Relaxed surfaces of Mo2O3 (R-3c)

Miller indices refer to the conventional cell with roughly a = 5.4 Å, c = 14.7 Å. A slab's termination, or an adsorbate's site, needn't be the most stable one. Unless it was free, the lattice is the bulk crystal's, which may come from another functional.

A (01-12) slab with H added as an adsorbate (1 H, 8 Mo and 12 O atoms, net moment 1 μB), relaxed in r2SCAN+U with the first 6 atoms held:
21
Lattice="5.293 0 0 0 5.8273 0 0 0 20.9021" pbc="T T F"
O 3.471 1.425 6.101
O 4.468 4.338 6.098
Mo 5.198 2.426 6.569
Mo 2.742 5.341 6.57
O 1.014 0.725 7.219
O 1.634 3.636 7.212
Mo 2.642 1.95 7.96
Mo 0.014 4.845 7.966
O 3.473 5.826 8.44
O 4.496 2.893 8.481
O 1.811 2.022 9.921
O 0.812 4.865 9.964
Mo 2.625 0.106 10.379
Mo 0.031 2.873 10.51
O 4.327 1.162 11.196
O 3.585 4.264 11.35
Mo 0.215 5.326 11.882
Mo 2.566 2.279 11.987
H 3.15 4.546 12.192
O 1.992 0.268 12.392
O 0.845 3.397 12.368

A (01-12) slab with H added as an adsorbate (1 H, 8 Mo and 12 O atoms, net moment 1 μB), relaxed in r2SCAN+U with the first 6 atoms held:
21
Lattice="5.293 0 0 0 5.8273 0 0 0 20.9021" pbc="T T F"
O 3.471 1.425 6.101
O 4.468 4.338 6.098
Mo 5.198 2.426 6.569
Mo 2.742 5.341 6.57
O 1.014 0.725 7.219
O 1.634 3.636 7.212
Mo 2.633 1.944 7.949
Mo 0.01 4.85 7.972
O 4.492 2.902 8.484
O 3.461 5.818 8.461
O 1.723 1.977 9.823
O 0.822 4.907 9.984
Mo 2.617 0.179 10.407
Mo 0.068 2.903 10.498
O 4.339 1.223 11.245
O 3.56 4.362 11.59
Mo 0.214 5.374 11.909
Mo 2.697 2.39 12.207
H 3.046 4.831 12.309
O 1.987 0.402 12.411
O 0.875 3.445 12.352

A (01-12) slab with H added as an adsorbate (1 H, 8 Mo and 12 O atoms, net moment 1 μB), relaxed in r2SCAN+U with the first 6 atoms held:
21
Lattice="5.293 0 0 0 5.8273 0 0 0 20.9021" pbc="T T F"
O 3.471 1.425 6.101
O 4.468 4.338 6.098
Mo 5.198 2.426 6.569
Mo 2.742 5.341 6.57
O 1.014 0.725 7.219
O 1.634 3.636 7.212
Mo 2.631 1.942 7.966
Mo 0.01 4.859 7.961
O 4.477 2.907 8.457
O 3.464 5.812 8.464
O 1.811 1.998 9.903
O 0.828 4.975 9.964
Mo 2.661 0.122 10.446
Mo 0.05 2.995 10.408
O 4.273 1.346 11.23
O 3.701 4.177 11.249
Mo 0.096 5.475 11.837
Mo 2.595 2.556 12.057
O 0.988 3.587 12.234
O 1.84 0.705 12.317
H 3.253 2.783 13.609

A (01-12) slab with H added as an adsorbate (1 H, 8 Mo and 12 O atoms, net moment 3 μB), relaxed in r2SCAN+U with the first 6 atoms held:
21
Lattice="5.293 0 0 0 5.8273 0 0 0 20.9021" pbc="T T F"
O 3.471 1.425 6.101
O 4.468 4.338 6.098
Mo 5.198 2.426 6.569
Mo 2.742 5.341 6.57
O 1.014 0.725 7.219
O 1.634 3.636 7.212
Mo 2.629 1.942 7.977
Mo 0.016 4.86 7.955
O 3.478 5.815 8.449
O 4.48 2.908 8.471
O 1.804 1.984 9.91
O 0.838 4.976 9.946
Mo 2.677 0.107 10.427
Mo 0.042 3.015 10.404
O 4.241 1.386 11.247
O 3.759 4.236 11.244
Mo 0.107 5.523 11.808
Mo 2.551 2.553 12.087
O 1.115 3.676 12.241
O 1.901 0.671 12.293
H 3.22 2.567 13.642

A (01-12) slab with H added as an adsorbate (1 H, 8 Mo and 12 O atoms, net moment 1 μB), relaxed in r2SCAN+U with the first 6 atoms held:
21
Lattice="5.293 0 0 0 5.8273 0 0 0 20.9021" pbc="T T F"
O 3.471 1.425 6.101
O 4.468 4.338 6.098
Mo 5.198 2.426 6.569
Mo 2.742 5.341 6.57
O 1.014 0.725 7.219
O 1.634 3.636 7.212
Mo 2.622 1.936 7.968
Mo 0.012 4.86 7.963
O 4.483 2.912 8.465
O 3.463 5.811 8.46
O 1.735 1.956 9.862
O 0.831 4.922 9.985
Mo 2.637 0.104 10.448
Mo 0.016 2.975 10.396
O 4.325 1.29 11.164
O 3.71 4.236 11.221
Mo 0.077 5.477 11.827
Mo 2.745 2.48 12.051
O 1.835 0.578 12.343
O 0.838 3.481 12.429
H 0.315 3.057 13.121

A (01-12) slab (8 Mo and 12 O atoms), relaxed in r2SCAN+U with the first 6 atoms held:
20
Lattice="5.293 0 0 0 5.8273 0 0 0 20.9021" pbc="T T F"
O 3.471 1.425 6.101
O 4.468 4.338 6.098
Mo 5.198 2.426 6.569
Mo 2.742 5.341 6.57
O 1.014 0.725 7.219
O 1.634 3.636 7.212
Mo 2.64 1.943 7.964
Mo 0.011 4.856 7.962
O 4.474 2.906 8.45
O 3.469 5.819 8.45
O 1.832 2.025 9.957
O 0.826 4.936 9.952
Mo 2.66 0.072 10.443
Mo 5.288 2.985 10.442
O 4.289 1.285 11.183
O 3.668 4.207 11.192
Mo 2.563 2.5 11.836
Mo 0.108 5.415 11.835
O 1.832 0.59 12.309
O 0.837 3.503 12.304
